Relaxed structures from a DFT study of a Ge vacancy near the interface of pseudomorphic Si0.5Ge0.5 on Si(001)

They can include metastable forms and reference structures, such as a clean host or a free molecule. Learned potentials proposed many of the starting structures, and made any amorphous part.

A periodic cell (Ge119Si360), relaxed in HSE06:
479
Lattice="12.174 12.174 0 -12.174 12.174 0 0 0 33.1968" pbc="T T T"
Si -0.585 1.819 0.676
Ge -1.83 5.473 0.665
Ge 1.832 6.673 0.718
Si -6.712 7.969 0.686
Si 5.463 7.971 0.69
Ge -3.058 9.165 0.702
Ge 9.113 9.164 0.703
Ge 0.627 10.313 0.703
Si -7.907 11.574 0.727
Si 4.267 11.577 0.729
Ge -4.265 12.772 0.693
Ge 7.904 12.771 0.693
Si -0.585 13.99 0.677
Si -9.131 15.197 0.733
Si 3.042 15.194 0.735
Si -5.502 16.442 0.671
Si 6.669 16.44 0.67
Ge -1.832 17.644 0.669
Ge 1.832 18.841 0.718
Ge 0.627 22.484 0.701
Ge -6.105 6.112 2.049
Ge -1.18 3.63 2.098
Si 2.412 4.818 2.112
Ge 6.073 6.114 2.051
Ge -2.386 7.319 2.128
Si 1.227 8.5 2.128
Si -7.28 9.765 2.095
Si 4.894 9.77 2.098
Si -3.694 10.964 2.128
Si 8.473 10.962 2.128
Ge -12.151 12.195 2.112
Ge 0.025 12.195 2.117
Si -8.522 13.383 2.111
Si 3.65 13.382 2.117
Ge -4.924 14.63 2.11
Ge 7.242 14.628 2.11
Ge -1.18 15.799 2.101
Si 2.411 16.986 2.115
Ge -2.39 19.492 2.13
Si 1.227 20.668 2.125
Si 0.623 4.264 3.519
Ge 4.228 5.481 3.498
Ge -4.278 6.733 3.518
Si -0.539 7.886 3.522
Ge -9.116 9.147 3.506
Ge 3.057 9.16 3.511
Si -5.492 10.364 3.509
Si 6.678 10.364 3.518
Ge -1.857 11.559 3.516
Ge 10.312 11.556 3.507
Si -10.31 12.791 3.513
Si 1.863 12.791 3.522
Si -6.73 13.967 3.516
Si 5.439 13.964 3.525
Ge -3.049 15.219 3.531
Ge 9.121 15.22 3.52
Si 0.624 16.425 3.523
Ge 4.229 17.644 3.502
Ge -4.278 18.906 3.53
Si -0.538 20.049 3.518
Ge 1.222 2.433 4.937
Si 0.021 6.071 4.887
Si 3.649 7.315 4.897
Si -4.885 8.564 4.89
Si 7.28 8.563 4.902
Ge -1.184 9.704 4.918
Si -9.707 11.004 4.897
Si 2.465 11.01 4.915
Si -6.091 12.174 4.894
Si 6.074 12.173 4.907
Ge -7.31 15.799 4.939
Si 0.019 18.231 4.884
Si 3.648 19.476 4.899
Ge -1.186 21.871 4.902
Ge -3.688 4.879 4.96
Ge -2.449 13.388 5.002
Ge 9.716 13.387 4.988
Ge 1.223 14.601 4.955
Ge 4.86 15.791 4.954
Ge -3.678 17.054 4.973
Ge -1.794 5.492 6.338
Ge 1.845 6.676 6.303
Ge -6.689 7.893 6.281
Ge 5.47 7.901 6.301
Ge -3.061 9.095 6.333
Ge 0.642 10.429 6.348
Si -7.905 11.596 6.264
Si 4.263 11.597 6.291
Si -4.33 12.791 6.331
Si 7.843 12.794 6.331
Ge 1.841 18.82 6.303
Ge -3.055 21.26 6.326
Ge 0.642 22.593 6.323
Si -0.605 1.822 6.364
Si 3.037 3.064 6.355
Si -0.599 13.994 6.391
Si 3.036 15.227 6.38
Si -5.491 16.399 6.359
Si 6.687 16.391 6.364
Ge -1.778 17.657 6.36
Si -1.196 3.638 7.702
Si 2.471 4.867 7.728
Ge 1.202 8.528 7.746
Ge -7.309 9.771 7.678
Ge 4.849 9.776 7.714
Ge -3.636 10.993 7.738
Ge 8.544 10.988 7.718
Ge -8.517 13.391 7.723
Si -4.912 14.591 7.713
Si 7.266 14.588 7.729
Si -1.182 15.806 7.74
Ge 1.192 20.683 7.714
Si 0.005 0.044 7.763
Si -2.462 7.283 7.768
Si 0.003 12.22 7.806
Ge 3.659 13.388 7.764
Si 2.462 17.023 7.757
Ge -6.095 18.223 7.772
Ge 6.086 18.223 7.764
Si -2.454 19.458 7.775
Ge 0.618 4.276 9.104
Si -4.254 6.695 9.145
Si 10.383 11.553 9.122
Si -10.356 12.798 9.13
Si -6.694 14.04 9.131
Ge -3.052 15.191 9.085
Ge 9.141 15.193 9.086
Si -4.253 18.87 9.142
Ge 3.043 21.292 9.125
Si 4.236 5.429 9.167
Ge -0.652 7.908 9.189
Ge 3.034 9.145 9.198
Ge -5.493 10.371 9.166
Ge 6.703 10.371 9.159
Si -1.805 11.553 9.158
Si 1.818 12.796 9.183
Si 5.493 14.04 9.164
Ge 0.629 16.423 9.177
Si 4.246 17.613 9.159
Ge -0.641 20.092 9.196
Si 1.251 2.458 10.489
Ge -3.648 4.868 10.536
Si -9.76 10.963 10.451
Ge 9.761 13.348 10.549
Si -7.36 15.781 10.542
Si 4.832 15.816 10.548
Ge -3.674 17.036 10.533
Si 0.043 6.078 10.561
Ge 3.666 7.251 10.603
Ge -4.872 8.503 10.587
Ge 7.332 8.511 10.582
Si -1.262 9.756 10.565
Si 2.41 10.997 10.554
Ge 6.132 12.239 10.594
Ge -6.094 12.253 10.581
Ge -2.461 13.36 10.568
Si 1.258 14.596 10.592
Si 0.031 18.265 10.583
Ge 3.656 19.438 10.58
Si -1.244 21.962 10.556
Ge -0.513 1.798 11.936
Ge 0.59 10.352 11.949
Ge -8.024 11.615 11.92
Si -9.171 15.167 11.933
Ge 0.628 22.594 11.909
Ge -1.775 5.473 11.964
Si 1.826 6.601 11.987
Si -6.71 7.904 11.989
Si 5.507 7.885 11.981
Si -3.047 9.178 11.973
Si 9.156 9.213 11.97
Ge 4.231 11.614 11.963
Si -4.273 12.787 12.025
Si 7.973 12.804 12.024
Ge -0.587 13.975 11.983
Si 3.046 15.24 11.974
Ge -5.537 16.374 11.962
Ge 6.665 16.405 11.968
Ge -1.816 17.668 11.957
Si 1.819 18.844 11.985
Ge 1.252 8.467 13.346
Ge -7.332 9.772 13.342
Ge 4.963 9.754 13.348
Si -9.046 13.259 13.321
Ge 1.221 20.723 13.34
Ge -1.173 3.61 13.412
Si 2.436 4.78 13.366
Ge 6.052 6.066 13.42
Ge -2.464 7.327 13.373
Si -3.627 10.973 13.366
Si 8.75 11.052 13.372
Si -0.019 12.142 13.395
Si -11.681 12.331 13.355
Si 3.65 13.448 13.361
Si -5.017 14.535 13.395
Si 7.349 14.608 13.386
Ge -1.287 15.808 13.42
Si 2.404 17.043 13.373
Ge 6.041 18.267 13.42
Ge -2.476 19.53 13.372
Si 10.672 11.67 14.718
Ge 1.827 12.792 14.746
Ge -7.006 13.901 14.733
Si -3.047 3.057 14.783
Si 0.733 3.994 14.787
Si 4.204 5.423 14.796
Si -4.266 6.664 14.794
Ge -0.579 7.843 14.814
Ge 3.113 9.081 14.791
Ge -9.209 9.358 14.829
Ge -5.467 10.389 14.771
Ge 6.852 10.434 14.761
Si -1.815 11.515 14.761
Ge 5.479 14.052 14.78
Si -3.183 15.187 14.775
Si 0.592 16.447 14.76
Si 4.163 17.727 14.802
Si -4.266 18.838 14.791
Ge -0.623 20.153 14.805
Ge 1.372 2.03 16.233
Si -3.649 4.86 16.162
Ge 0.074 5.895 16.188
Si 3.665 7.235 16.19
Ge -4.869 8.501 16.187
Ge 7.335 8.512 16.187
Si -1.209 9.721 16.183
Ge 2.455 10.948 16.197
Ge -9.892 11.406 16.244
Si -6.159 12.184 16.19
Si 6.106 12.208 16.189
Ge -2.469 13.364 16.155
Ge 9.792 13.388 16.153
Ge 1.209 14.646 16.189
Si -7.356 15.798 16.172
Si 4.842 15.914 16.173
Si -3.677 17.021 16.161
Ge 0.001 18.259 16.189
Si 3.595 19.585 16.189
Si -1.181 22.016 16.18
Si -4.323 12.775 17.547
Si 7.925 12.779 17.548
Si -5.506 16.416 17.517
Si 6.691 16.457 17.529
Si -1.864 17.629 17.548
Si -2.993 21.346 17.549
Si -0.584 1.797 17.615
Si -1.836 5.431 17.556
Si 1.86 6.666 17.579
Si -6.738 7.919 17.563
Si 5.465 7.894 17.555
Si -3.019 9.131 17.564
Si 0.587 10.34 17.564
Si -7.925 11.605 17.612
Si 4.306 11.574 17.565
Si -0.635 14.003 17.566
Si -9.096 15.184 17.614
Si 3.072 15.246 17.565
Si 1.837 18.901 17.581
Si 0.582 22.578 17.615
Si -1.208 3.641 18.939
Si 2.438 4.848 18.946
Si -6.094 6.094 18.911
Si -2.418 7.289 18.903
Si 1.211 8.507 18.91
Si -7.333 9.741 18.928
Si 4.87 9.728 18.913
Si -3.673 10.956 18.906
Si 8.518 10.961 18.926
Si -0.012 12.175 18.914
Si 3.669 13.403 18.911
Si -4.879 14.613 18.911
Si 7.31 14.621 18.891
Si -1.233 15.827 18.924
Si 2.446 17.062 18.926
Si -6.089 18.242 18.904
Si -2.422 19.489 18.894
Si 1.22 20.722 18.931
Si 12.131 12.172 19.01
Si -8.475 13.406 19.005
Si 0.608 4.261 20.301
Si 4.273 5.466 20.289
Si -4.258 6.699 20.263
Si -0.607 7.901 20.279
Si -9.138 9.137 20.303
Si 3.037 9.129 20.269
Si -5.489 10.345 20.277
Si 6.693 10.336 20.277
Si -1.844 11.571 20.27
Si 10.308 11.562 20.336
Si -10.346 12.788 20.31
Si 1.828 12.787 20.261
Si -6.66 14.015 20.335
Si 5.492 14.006 20.271
Si -3.055 15.218 20.279
Si 9.125 15.21 20.28
Si 0.607 16.442 20.269
Si 4.269 17.655 20.289
Si -4.257 18.873 20.254
Si -0.61 20.09 20.278
Si -3.653 4.873 21.63
Si 3.652 7.303 21.633
Si -4.87 8.519 21.633
Si 7.304 8.512 21.635
Si -1.226 9.739 21.624
Si 2.43 10.959 21.626
Si 6.086 12.172 21.63
Si -2.441 13.392 21.639
Si 1.218 14.612 21.625
Si 4.877 15.825 21.64
Si -3.652 17.053 21.631
Si 0.003 18.264 21.637
Si 3.654 19.479 21.649
Si 1.215 2.437 21.663
Si 0 6.088 21.653
Si -9.742 10.961 21.664
Si -6.072 12.166 21.658
Si 9.715 13.399 21.668
Si -7.292 15.838 21.673
Si -1.231 21.9 21.657
Si -0.618 1.829 23.012
Si 3.045 3.049 23.014
Si -1.832 5.478 23.001
Si 1.83 6.698 23.002
Si -6.691 7.913 23.001
Si 5.477 7.911 22.995
Si -3.045 9.13 22.995
Si 0.602 10.351 22.986
Si -7.908 11.567 23.011
Si 4.256 11.567 22.988
Si -4.252 12.777 23.014
Si 7.895 12.781 23.015
Si -0.608 14.003 22.99
Si 3.043 15.218 22.99
Si -5.465 16.449 23.015
Si 6.7 16.437 23
Si -1.825 17.654 22.995
Si 1.826 18.869 23.002
Si -3.053 21.291 23.011
Si 0.6 22.52 23.01
Si 4.867 9.741 24.349
Si -1.223 3.657 24.367
Si 2.435 4.875 24.367
Si -6.085 6.087 24.361
Si 6.089 6.095 24.369
Si -2.438 7.305 24.359
Si 1.214 8.528 24.353
Si -7.3 9.738 24.362
Si -3.646 10.951 24.366
Si 8.515 10.951 24.363
Si -0.003 12.176 24.351
Si 12.166 12.174 24.367
Si -8.52 13.394 24.366
Si 3.649 13.392 24.35
Si -4.863 14.611 24.363
Si 7.297 14.611 24.366
Si -1.217 15.827 24.354
Si 2.435 17.041 24.356
Si -2.437 19.47 24.367
Si 1.214 20.694 24.364
Si 0.606 4.268 25.723
Si 4.262 5.48 25.724
Si -4.26 6.694 25.722
Si -0.61 7.916 25.717
Si -9.13 9.13 25.717
Si 3.041 9.134 25.71
Si -5.476 10.345 25.722
Si 6.689 10.344 25.719
Si -1.822 11.564 25.722
Si 10.34 11.563 25.725
Si -10.351 12.786 25.719
Si 1.823 12.786 25.71
Si -6.692 14.003 25.72
Si 5.47 14.002 25.718
Si -3.038 15.216 25.721
Si 9.127 15.216 25.724
Si 0.608 16.438 25.716
Si 4.26 17.65 25.716
Si -4.26 18.868 25.73
Si -0.611 20.086 25.724
Si 1.217 2.441 27.078
Si -3.654 4.867 27.083
Si -0.002 6.093 27.083
Si 3.647 7.308 27.073
Si -4.87 8.519 27.08
Si 7.302 8.522 27.082
Si -1.217 9.74 27.082
Si -9.739 10.959 27.073
Si 2.435 10.961 27.068
Si -6.086 12.173 27.076
Si 6.082 12.174 27.074
Si -2.432 13.39 27.082
Si 9.736 13.391 27.085
Si 1.217 14.612 27.073
Si -7.302 15.826 27.081
Si 4.867 15.825 27.079
Si -3.652 17.038 27.084
Si -0.001 18.261 27.082
Si 3.648 19.476 27.074
Si -1.222 21.913 27.084
Si -0.606 1.828 28.439
Si 3.045 3.047 28.438
Si -1.828 5.478 28.441
Si 1.826 6.703 28.44
Si -6.7 7.905 28.432
Si 5.473 7.908 28.433
Si -3.047 9.132 28.441
Si 9.124 9.133 28.444
Si 0.614 10.353 28.432
Si -7.915 11.566 28.433
Si 4.257 11.567 28.432
Si -4.264 12.782 28.437
Si 7.905 12.782 28.437
Si -0.603 14.001 28.438
Si 3.042 15.221 28.436
Si -5.478 16.428 28.444
Si 6.693 16.429 28.441
Si -1.827 17.65 28.442
Si 1.825 18.873 28.44
Si 0.611 22.527 28.434
Si -1.214 3.651 29.8
Si 2.44 4.876 29.796
Si 6.079 6.082 29.796
Si -2.444 7.303 29.798
Si 1.22 8.534 29.796
Si -7.307 9.734 29.783
Si 4.866 9.736 29.784
Si -3.655 10.96 29.799
Si 8.517 10.963 29.802
Si -12.162 12.178 29.798
Si 0.014 12.178 29.796
Si -8.524 13.392 29.795
Si 3.648 13.393 29.793
Si -4.875 14.6 29.805
Si 7.297 14.602 29.804
Si -1.213 15.823 29.8
Si 2.438 17.048 29.798
Si 6.078 18.255 29.796
Si -2.445 19.476 29.798
Si 1.217 20.705 29.795
Si -0.613 7.92 31.142
Si -5.491 10.349 31.148
Si 6.681 10.35 31.149
Si -1.817 11.573 31.144
Si 10.355 11.574 31.147
Si -0.614 20.092 31.143
Si 0.621 4.254 31.154
Si 4.26 5.481 31.17
Si -4.277 6.695 31.155
Si -9.126 9.134 31.153
Si 3.05 9.135 31.156
Si -10.336 12.78 31.169
Si 1.837 12.78 31.169
Si -6.709 14.001 31.165
Si 5.463 14.002 31.163
Si -3.042 15.209 31.155
Si 9.13 15.21 31.154
Si 0.62 16.427 31.156
Si 4.258 17.653 31.169
Si -4.277 18.869 31.156
Si 1.237 2.435 32.53
Si -3.691 4.854 32.5
Si 0.008 6.092 32.481
Si 3.669 7.321 32.52
Si -4.897 8.524 32.508
Si 7.276 8.524 32.508
Si -1.218 9.748 32.493
Si -9.7 10.958 32.526
Si 2.475 10.959 32.528
Si -6.119 12.164 32.512
Si 6.053 12.165 32.511
Si -2.405 13.393 32.515
Si 9.766 13.395 32.517
Si 1.237 14.607 32.531
Si -7.329 15.821 32.536
Si 4.842 15.82 32.536
Si -3.69 17.027 32.5
Si 0.005 18.264 32.483
Si 3.667 19.493 32.517
Si -1.22 21.921 32.494

A periodic cell (Ge119Si360, charge -1, net moment 1 μB), relaxed in HSE06:
479
Lattice="12.174 12.174 0 -12.174 12.174 0 0 0 33.1968" pbc="T T T"
Si -0.584 1.818 0.677
Ge -1.83 5.472 0.666
Ge 1.832 6.673 0.719
Si -6.713 7.969 0.687
Si 5.463 7.971 0.691
Ge -3.059 9.165 0.703
Ge 9.113 9.163 0.705
Ge 0.627 10.313 0.704
Si -7.907 11.574 0.728
Si 4.268 11.576 0.73
Ge -4.266 12.773 0.694
Ge 7.905 12.77 0.694
Si -0.585 13.99 0.678
Si -9.131 15.197 0.734
Si 3.043 15.194 0.736
Si -5.502 16.442 0.673
Si 6.67 16.44 0.671
Ge -1.832 17.644 0.671
Ge 1.832 18.841 0.719
Ge 0.627 22.484 0.703
Ge -1.179 3.63 2.1
Si 2.413 4.818 2.114
Ge -6.105 6.112 2.05
Ge 6.074 6.114 2.054
Ge -2.386 7.319 2.13
Si 1.227 8.5 2.13
Si -7.281 9.765 2.096
Si 4.894 9.769 2.1
Si -3.696 10.964 2.129
Si 8.474 10.961 2.131
Ge -12.151 12.195 2.114
Ge 0.024 12.195 2.119
Si -8.522 13.383 2.114
Si 3.651 13.382 2.118
Ge -4.925 14.631 2.113
Ge 7.244 14.628 2.111
Ge -1.181 15.799 2.104
Si 2.412 16.986 2.117
Ge -2.39 19.491 2.134
Si 1.227 20.668 2.127
Si 0.624 4.263 3.521
Ge 4.229 5.48 3.502
Ge -4.278 6.733 3.521
Si -0.54 7.886 3.525
Ge -9.117 9.148 3.509
Ge 3.057 9.159 3.513
Si -5.494 10.365 3.511
Si 6.679 10.364 3.522
Ge -1.86 11.559 3.517
Ge 10.313 11.555 3.511
Si -10.31 12.791 3.516
Si 1.863 12.791 3.523
Si -6.731 13.968 3.52
Si 5.442 13.963 3.526
Ge -3.05 15.22 3.534
Ge 9.123 15.218 3.523
Si 0.624 16.426 3.525
Ge 4.23 17.644 3.504
Ge -4.278 18.906 3.535
Si -0.538 20.05 3.522
Ge 1.222 2.433 4.942
Si 0.022 6.071 4.888
Si 3.65 7.315 4.9
Si -4.886 8.565 4.892
Si 7.282 8.563 4.909
Ge -1.186 9.705 4.92
Si -9.708 11.004 4.902
Si 2.465 11.01 4.916
Si -6.094 12.174 4.898
Si 6.078 12.173 4.91
Ge -7.311 15.798 4.945
Si 0.019 18.231 4.888
Si 3.647 19.476 4.902
Ge -1.185 21.87 4.909
Ge -3.687 4.878 4.962
Ge -2.454 13.387 5.005
Ge 9.719 13.387 4.993
Ge 1.223 14.601 4.956
Ge 4.863 15.79 4.956
Ge -3.679 17.053 4.98
Ge -1.791 5.49 6.34
Ge 1.845 6.676 6.307
Ge -6.692 7.894 6.284
Ge 5.471 7.9 6.306
Ge -3.064 9.098 6.336
Ge 0.641 10.429 6.349
Si -7.907 11.597 6.271
Si 4.266 11.598 6.29
Si -4.335 12.793 6.338
Si 7.847 12.793 6.338
Ge 1.841 18.821 6.306
Ge -3.053 21.261 6.335
Ge 0.643 22.593 6.331
Si -0.602 1.821 6.371
Si 3.036 3.063 6.363
Si -0.601 13.992 6.391
Si 3.038 15.226 6.381
Si -5.493 16.397 6.368
Si 6.69 16.388 6.367
Ge -1.778 17.658 6.365
Si -1.194 3.638 7.708
Si 2.47 4.868 7.735
Ge 1.202 8.53 7.747
Ge -7.313 9.771 7.684
Ge 4.853 9.779 7.715
Ge -3.643 10.994 7.745
Ge 8.554 10.99 7.731
Ge -8.52 13.39 7.733
Si -4.921 14.589 7.725
Si 7.273 14.587 7.735
Si -1.186 15.803 7.741
Ge 1.193 20.682 7.722
Si 0.009 0.044 7.774
Si -2.461 7.284 7.767
Si 0 12.22 7.806
Ge 3.662 13.388 7.766
Si 2.462 17.021 7.757
Ge -6.097 18.222 7.78
Ge 6.085 18.223 7.762
Si -2.451 19.459 7.784
Ge 0.619 4.276 9.113
Si -4.254 6.695 9.14
Si 10.392 11.553 9.141
Si -10.356 12.797 9.146
Si -6.702 14.039 9.149
Ge -3.056 15.191 9.089
Ge 9.148 15.189 9.096
Si -4.252 18.87 9.149
Ge 3.042 21.293 9.136
Si 4.233 5.428 9.177
Ge -0.653 7.911 9.19
Ge 3.036 9.149 9.195
Ge -5.501 10.374 9.176
Ge 6.707 10.371 9.164
Si -1.808 11.556 9.16
Si 1.818 12.796 9.181
Si 5.497 14.038 9.166
Ge 0.627 16.417 9.174
Si 4.246 17.611 9.159
Ge -0.638 20.093 9.207
Si 1.249 2.461 10.504
Ge -3.648 4.872 10.533
Si -9.76 10.961 10.466
Si 4.835 15.813 10.549
Ge -3.679 17.034 10.54
Si 0.04 6.084 10.564
Ge 3.667 7.26 10.602
Ge -4.872 8.499 10.582
Ge 7.338 8.514 10.589
Si -1.264 9.759 10.565
Si 2.412 11 10.553
Ge -6.113 12.247 10.603
Ge 6.14 12.239 10.6
Ge -2.468 13.36 10.574
Ge 9.781 13.353 10.571
Si 1.257 14.592 10.591
Si -7.375 15.782 10.561
Si 0.031 18.256 10.582
Ge 3.657 19.432 10.583
Si -1.226 21.963 10.577
Ge 0.589 10.36 11.947
Ge 0.642 22.596 11.943
Ge -0.495 1.797 11.973
Si 2.989 2.995 11.961
Ge -1.782 5.481 11.962
Si 1.827 6.617 11.983
Si -6.703 7.896 11.986
Si 5.509 7.887 11.982
Si -3.053 9.184 11.971
Si 9.164 9.214 11.978
Ge -8.04 11.611 11.956
Ge 4.235 11.611 11.964
Si -4.283 12.79 12.031
Si 7.984 12.801 12.03
Ge -0.59 13.978 11.984
Si 3.047 15.231 11.972
Ge -5.543 16.373 11.97
Ge 6.669 16.399 11.967
Ge -1.817 17.667 11.96
Si 1.817 18.829 11.983
Ge 1.248 8.48 13.346
Ge -7.339 9.742 13.35
Ge 1.244 20.699 13.346
Ge -1.169 3.636 13.418
Si 2.418 4.807 13.37
Ge 6.049 6.069 13.425
Ge -2.468 7.338 13.371
Ge 4.968 9.754 13.352
Si -3.635 10.977 13.368
Si 8.77 11.054 13.384
Si -0.023 12.148 13.396
Si -11.636 12.338 13.403
Si -9.082 13.255 13.36
Si 3.653 13.442 13.362
Si -5.035 14.533 13.406
Si 7.356 14.605 13.388
Ge -1.293 15.807 13.424
Si 2.406 17.028 13.372
Ge 6.044 18.258 13.42
Ge -2.472 19.529 13.377
Si 10.695 11.674 14.735
Ge 1.827 12.792 14.746
Ge -7.027 13.897 14.749
Si -3.041 3.06 14.782
Si 0.7 4.108 14.811
Si 4.198 5.428 14.795
Si -4.266 6.665 14.794
Ge -0.597 7.9 14.815
Ge 3.114 9.085 14.791
Ge -5.475 10.387 14.77
Ge 6.865 10.427 14.763
Si -1.827 11.539 14.761
Ge 5.491 14.027 14.78
Si -3.194 15.194 14.775
Si 0.591 16.443 14.761
Si 4.18 17.671 14.803
Si -4.265 18.838 14.791
Ge -0.614 20.152 14.804
Ge -9.174 9.247 14.86
Ge 1.346 2.125 16.117
Ge -9.875 11.324 16.11
Si -3.647 4.862 16.163
Ge 0.048 5.978 16.184
Si 3.663 7.24 16.192
Ge -4.872 8.5 16.188
Ge 7.342 8.509 16.19
Si -1.223 9.759 16.185
Ge 2.456 10.95 16.199
Si -6.179 12.171 16.197
Si 6.118 12.194 16.191
Ge -2.482 13.377 16.158
Ge 9.809 13.399 16.16
Ge 1.207 14.644 16.191
Si -7.374 15.803 16.178
Si 4.856 15.876 16.174
Si -3.684 17.025 16.164
Ge 0.003 18.256 16.19
Si 3.621 19.503 16.187
Si -1.16 22.012 16.189
Si -4.337 12.773 17.543
Si 7.938 12.78 17.545
Si -5.516 16.417 17.513
Si 6.696 16.45 17.53
Si -1.865 17.629 17.547
Si -2.981 21.345 17.546
Si -0.546 1.841 17.583
Si 3.026 3.028 17.584
Si -1.839 5.446 17.559
Si 1.853 6.682 17.583
Si -6.736 7.903 17.566
Si 5.467 7.895 17.554
Si -3.024 9.138 17.565
Si 0.585 10.35 17.566
Si -7.969 11.562 17.574
Si 4.311 11.572 17.565
Si -0.64 14.005 17.567
Si 3.074 15.237 17.567
Si 1.843 18.885 17.584
Si 0.638 22.562 17.584
Si -1.21 3.644 18.933
Si 2.439 4.856 18.941
Si -6.088 6.086 18.915
Si -2.424 7.296 18.906
Si 1.212 8.519 18.914
Si -7.332 9.739 18.918
Si 4.873 9.728 18.915
Si -3.681 10.959 18.907
Si 8.529 10.962 18.921
Si -0.014 12.181 18.917
Si -8.503 13.397 18.946
Si 3.671 13.397 18.913
Si -4.891 14.613 18.905
Si 7.317 14.617 18.892
Si -1.237 15.827 18.925
Si 2.445 17.05 18.93
Si -6.092 18.243 18.904
Si -2.419 19.487 18.895
Si 1.219 20.715 18.925
Si 12.159 12.18 18.952
Si -3.045 3.043 20.279
Si 0.606 4.267 20.294
Si 4.266 5.474 20.288
Si -4.258 6.699 20.269
Si -0.608 7.905 20.279
Si 3.039 9.135 20.272
Si -5.495 10.339 20.274
Si 6.701 10.339 20.273
Si -1.848 11.572 20.269
Si 10.339 11.571 20.301
Si -10.346 12.788 20.289
Si 1.828 12.787 20.264
Si -6.691 14.006 20.3
Si 5.496 14.006 20.27
Si -3.063 15.216 20.274
Si 0.604 16.437 20.272
Si 4.27 17.651 20.289
Si -4.257 18.873 20.251
Si -0.603 20.082 20.276
Si 3.037 21.305 20.295
Si 1.216 2.437 21.647
Si -3.653 4.872 21.634
Si 3.654 7.308 21.635
Si -4.871 8.52 21.636
Si 7.306 8.513 21.631
Si -1.228 9.741 21.625
Si -9.742 10.962 21.648
Si 2.431 10.962 21.63
Si -6.084 12.17 21.641
Si 6.09 12.172 21.628
Si -2.446 13.393 21.637
Si 1.216 14.61 21.629
Si 4.879 15.823 21.641
Si -3.655 17.052 21.628
Si 0.001 18.26 21.639
Si 3.654 19.478 21.646
Si -1.223 21.906 21.639
Si 0.001 6.089 21.65
Si 9.727 13.396 21.651
Si -7.299 15.831 21.655
Si -0.614 1.83 23.003
Si 3.041 3.048 23.004
Si -1.83 5.479 23.001
Si 1.83 6.701 23.001
Si -6.693 7.912 23.001
Si 5.479 7.915 22.994
Si -3.046 9.129 22.996
Si 0.601 10.351 22.987
Si -7.913 11.567 23.001
Si 4.26 11.569 22.988
Si -4.263 12.778 23.003
Si 7.906 12.78 23.004
Si -0.612 14.001 22.99
Si 3.043 15.217 22.991
Si -5.473 16.444 23.003
Si 6.7 16.438 23.002
Si -1.828 17.65 22.994
Si 1.826 18.867 23.001
Si -3.045 21.296 22.999
Si 0.603 22.521 23
Si -1.22 3.655 24.362
Si 2.435 4.874 24.361
Si -6.086 6.087 24.362
Si 6.087 6.092 24.361
Si -2.437 7.305 24.36
Si 1.214 8.528 24.353
Si -7.303 9.74 24.357
Si 4.87 9.743 24.35
Si -3.651 10.953 24.36
Si 8.518 10.951 24.357
Si -0.005 12.175 24.352
Si 12.168 12.174 24.359
Si -8.522 13.394 24.359
Si 3.651 13.392 24.351
Si -4.867 14.61 24.357
Si 7.302 14.609 24.361
Si -1.219 15.825 24.354
Si 2.435 17.041 24.356
Si -2.436 19.473 24.36
Si 1.214 20.695 24.358
Si 0.607 4.267 25.72
Si 4.261 5.479 25.719
Si -4.26 6.694 25.722
Si -0.61 7.917 25.718
Si -9.132 9.131 25.714
Si 3.042 9.135 25.709
Si -5.479 10.345 25.718
Si 6.692 10.346 25.716
Si -1.827 11.565 25.719
Si 10.343 11.564 25.72
Si -10.351 12.786 25.715
Si 1.823 12.786 25.71
Si -6.695 14.002 25.715
Si 5.474 14.001 25.715
Si -3.042 15.214 25.718
Si 9.13 15.215 25.721
Si 0.607 16.437 25.715
Si 4.26 17.65 25.717
Si -4.26 18.868 25.722
Si -0.611 20.087 25.72
Si 1.217 2.44 27.076
Si -3.653 4.866 27.081
Si -0.002 6.092 27.081
Si 3.648 7.308 27.07
Si -4.872 8.52 27.079
Si 7.302 8.521 27.078
Si -1.219 9.741 27.081
Si -9.74 10.959 27.07
Si 2.435 10.961 27.068
Si -6.088 12.174 27.073
Si 6.084 12.174 27.073
Si -2.434 13.39 27.081
Si 9.738 13.39 27.082
Si 1.217 14.612 27.073
Si -7.302 15.826 27.077
Si 4.869 15.824 27.078
Si -3.653 17.039 27.08
Si -0.002 18.262 27.079
Si 3.647 19.477 27.073
Si -1.221 21.914 27.08
Si -0.605 1.827 28.437
Si 3.045 3.047 28.436
Si -1.827 5.477 28.441
Si 1.826 6.703 28.439
Si -6.701 7.906 28.431
Si 5.473 7.908 28.43
Si -3.048 9.132 28.44
Si 9.124 9.133 28.441
Si 0.613 10.354 28.431
Si -7.915 11.567 28.431
Si 4.258 11.567 28.431
Si -4.266 12.782 28.436
Si 7.906 12.782 28.436
Si -0.604 14.001 28.437
Si 3.043 15.22 28.436
Si -5.478 16.429 28.441
Si 6.695 16.429 28.441
Si -1.827 17.65 28.44
Si 1.825 18.874 28.439
Si 0.611 22.527 28.432
Si -1.214 3.65 29.8
Si 2.441 4.875 29.796
Si 6.079 6.082 29.794
Si -2.445 7.303 29.797
Si 1.219 8.534 29.795
Si -7.307 9.735 29.783
Si 4.867 9.735 29.783
Si -3.656 10.961 29.799
Si 8.517 10.962 29.8
Si -12.162 12.178 29.797
Si 0.013 12.178 29.796
Si -8.524 13.392 29.794
Si 3.649 13.392 29.793
Si -4.875 14.601 29.804
Si 7.298 14.602 29.804
Si -1.214 15.824 29.799
Si 2.438 17.048 29.797
Si 6.078 18.255 29.795
Si -2.445 19.476 29.796
Si 1.217 20.706 29.794
Si -0.613 7.92 31.142
Si -5.492 10.349 31.149
Si 6.682 10.349 31.149
Si -1.818 11.573 31.145
Si 10.355 11.574 31.146
Si -0.614 20.092 31.143
Si 0.622 4.254 31.154
Si 4.26 5.481 31.17
Si -4.277 6.695 31.155
Si -9.126 9.134 31.153
Si 3.05 9.135 31.155
Si -10.336 12.78 31.168
Si 1.838 12.78 31.169
Si -6.71 14.002 31.165
Si 5.463 14.002 31.164
Si -3.043 15.209 31.155
Si 9.131 15.21 31.155
Si 0.62 16.427 31.155
Si 4.259 17.653 31.168
Si -4.277 18.869 31.156
Si 1.238 2.435 32.53
Si -3.69 4.854 32.5
Si 0.008 6.092 32.481
Si 3.669 7.321 32.521
Si -4.898 8.524 32.509
Si 7.276 8.524 32.509
Si -1.218 9.747 32.494
Si -9.7 10.958 32.526
Si 2.475 10.959 32.528
Si -6.119 12.165 32.512
Si 6.054 12.165 32.511
Si -2.406 13.394 32.516
Si 9.767 13.394 32.517
Si 1.237 14.608 32.532
Si -7.329 15.822 32.537
Si 4.843 15.82 32.536
Si -3.69 17.027 32.501
Si 0.005 18.264 32.484
Si 3.667 19.493 32.518
Si -1.22 21.92 32.495
